Relaxed structures: RbCo3O6

In RbCo3O6, every Co atom was replaced by Rh or Ir. Each began in the structure of RbCo3O6, and the atoms and the lattice relaxed within its symmetry.

RbRh3O6 (C2/m), held on the lattice of RbCo3O6, spin-polarized, relaxed in PBEsol (VASP):
{"group": "C2/m", "cell": {"a": 4.838, "b": 8.378, "c": 6.755, "beta": 103.65}, "sites": [["O", "4i", 0.2415, 0, 0.6865], ["O", "8j", 0.2168, 0.3274, 0.6704], ["Rb", "2a", 0, 0, 0], ["Rh", "2d", 0, 0.5, 0.5], ["Rh", "4h", 0, 0.1586, 0.5]]}
